Relaxed crystal structures

Sc3CrC4 (P63/mmc), relaxed in r2SCAN:
{"group": "P6_3/mmc", "cell": {"a": 3.259, "c": 20.353}, "sites": [["Sc", "2a", 0, 0, 0], ["Sc", "4f", "1/3", "2/3", 0.6307], ["Cr", "2c", "1/3", "2/3", 0.25], ["C", "4e", 0, 0, 0.2128], ["C", "4f", "1/3", "2/3", 0.0693]]}

Sc3CrC2N2 (P63/mmc), relaxed in r2SCAN:
{"group": "P6_3/mmc", "cell": {"a": 3.219, "c": 19.461}, "sites": [["Sc", "2a", 0, 0, 0], ["Sc", "4f", "1/3", "2/3", 0.6298], ["Cr", "2c", "1/3", "2/3", 0.25], ["C", "4e", 0, 0, 0.2105], ["N", "4f", "1/3", "2/3", 0.0673]]}

Ca2TaCrC2N2 (P63/mmc), relaxed in r2SCAN:
{"group": "P6_3/mmc", "cell": {"a": 3.229, "c": 21.056}, "sites": [["Ta", "2a", 0, 0, 0], ["Ca", "4f", "1/3", "2/3", 0.6295], ["Cr", "2c", "1/3", "2/3", 0.25], ["C", "4e", 0, 0, 0.2141], ["N", "4f", "1/3", "2/3", 0.0552]]}

Ca2HfMnC2N2 (P63/mmc), relaxed in r2SCAN:
{"group": "P6_3/mmc", "cell": {"a": 3.345, "c": 20.914}, "sites": [["Hf", "2a", 0, 0, 0], ["Ca", "4f", "1/3", "2/3", 0.6321], ["Mn", "2c", "1/3", "2/3", 0.25], ["C", "4e", 0, 0, 0.2158], ["N", "4f", "1/3", "2/3", 0.0562]]}

Ca2HfCrC2N2 (P63/mmc), relaxed in r2SCAN:
{"group": "P6_3/mmc", "cell": {"a": 3.296, "c": 21.158}, "sites": [["Hf", "2a", 0, 0, 0], ["Ca", "4f", "1/3", "2/3", 0.6311], ["Cr", "2c", "1/3", "2/3", 0.25], ["C", "4e", 0, 0, 0.2147], ["N", "4f", "1/3", "2/3", 0.0562]]}

Sr2HfVC2N2 (P63/mmc), relaxed in r2SCAN:
{"group": "P6_3/mmc", "cell": {"a": 3.362, "c": 22.669}, "sites": [["Hf", "2a", 0, 0, 0], ["Sr", "4f", "1/3", "2/3", 0.6287], ["V", "2c", "1/3", "2/3", 0.25], ["C", "4e", 0, 0, 0.2163], ["N", "4f", "1/3", "2/3", 0.0517]]}

Ca2ZrCrC2N2 (P63/mmc), relaxed in r2SCAN:
{"group": "P6_3/mmc", "cell": {"a": 3.314, "c": 21.192}, "sites": [["Zr", "2a", 0, 0, 0], ["Ca", "4f", "1/3", "2/3", 0.6314], ["Cr", "2c", "1/3", "2/3", 0.25], ["C", "4e", 0, 0, 0.2149], ["N", "4f", "1/3", "2/3", 0.0569]]}

Li2CaCrC2H2 (Cmcm), relaxed in r2SCAN:
{"group": "Cmcm", "cell": {"a": 3.238, "b": 5.685, "c": 20.138}, "sites": [["Li", "8f", 0, 0.2806, 0.1549], ["Ca", "4a", 0, 0, 0], ["Cr", "4c", 0, 0.6143, 0.25], ["C", "8f", 0, 0.0532, 0.7122], ["H", "8f", 0, 0.3301, 0.5597]]}

Li2CaCrC2H2 (P63/mmc), relaxed in r2SCAN:
{"group": "P6_3/mmc", "cell": {"a": 3.326, "c": 18.895}, "sites": [["Ca", "2a", 0, 0, 0], ["Li", "4f", "1/3", "2/3", 0.6528], ["Cr", "2c", "1/3", "2/3", 0.25], ["C", "4e", 0, 0, 0.2103], ["H", "4f", "1/3", "2/3", 0.5555]]}

Mg2HfCrC2N2 (P63/mmc), relaxed in r2SCAN:
{"group": "P6_3/mmc", "cell": {"a": 3.189, "c": 19.509}, "sites": [["Hf", "2a", 0, 0, 0], ["Mg", "4f", "2/3", "1/3", 0.6328], ["Cr", "2b", 0, 1, 0.25], ["C", "4f", "-1/3", "1/3", 0.2111], ["N", "4f", "1/3", "2/3", 0.5618]]}

Mg2HfCrC2N2 (P63/mmc), relaxed in r2SCAN:
{"group": "P6_3/mmc", "cell": {"a": 3.2, "c": 19.226}, "sites": [["Hf", "2a", 0, 0, 0], ["Mg", "4f", "1/3", "2/3", 0.6332], ["Cr", "2c", "1/3", "2/3", 0.25], ["C", "4e", 0, 0, 0.2103], ["N", "4f", "1/3", "2/3", 0.0629]]}

Mg2ZrCrC2N2 (P63/mmc), relaxed in r2SCAN:
{"group": "P6_3/mmc", "cell": {"a": 3.216, "c": 19.255}, "sites": [["Zr", "2a", 0, 0, 0], ["Mg", "4f", "1/3", "2/3", 0.6334], ["Cr", "2c", "1/3", "2/3", 0.25], ["C", "4e", 0, 0, 0.2104], ["N", "4f", "1/3", "2/3", 0.0637]]}

Y2MgCrC2N2 (P63/mmc), relaxed in PBEsol:
{"group": "P6_3/mmc", "cell": {"a": 3.324, "c": 20.381}, "sites": [["Mg", "2a", 0, 0, 0], ["Y", "4f", "1/3", "2/3", 0.6233], ["Cr", "2c", "1/3", "2/3", 0.25], ["C", "4e", 0, 0, 0.2136], ["N", "4f", "1/3", "2/3", 0.0657]]}

ThMg2CrC2N2 (P63/mmc), relaxed in PBEsol:
{"group": "P6_3/mmc", "cell": {"a": 3.368, "c": 19.856}, "sites": [["Th", "2a", 0, 0, 0], ["Mg", "4f", "1/3", "2/3", 0.6385], ["Cr", "2c", "1/3", "2/3", 0.25], ["C", "4e", 0, 0, 0.2126], ["N", "4f", "1/3", "2/3", 0.0714]]}

Y3VC2N2 (P63/mmc), relaxed in r2SCAN:
{"group": "P6_3/mmc", "cell": {"a": 3.421, "c": 21.101}, "sites": [["Y", "2a", 0, 0, 0], ["Y", "4f", "1/3", "2/3", 0.6328], ["V", "2c", "1/3", "2/3", 0.25], ["C", "4e", 0, 0, 0.2138], ["N", "4f", "1/3", "2/3", 0.0679]]}
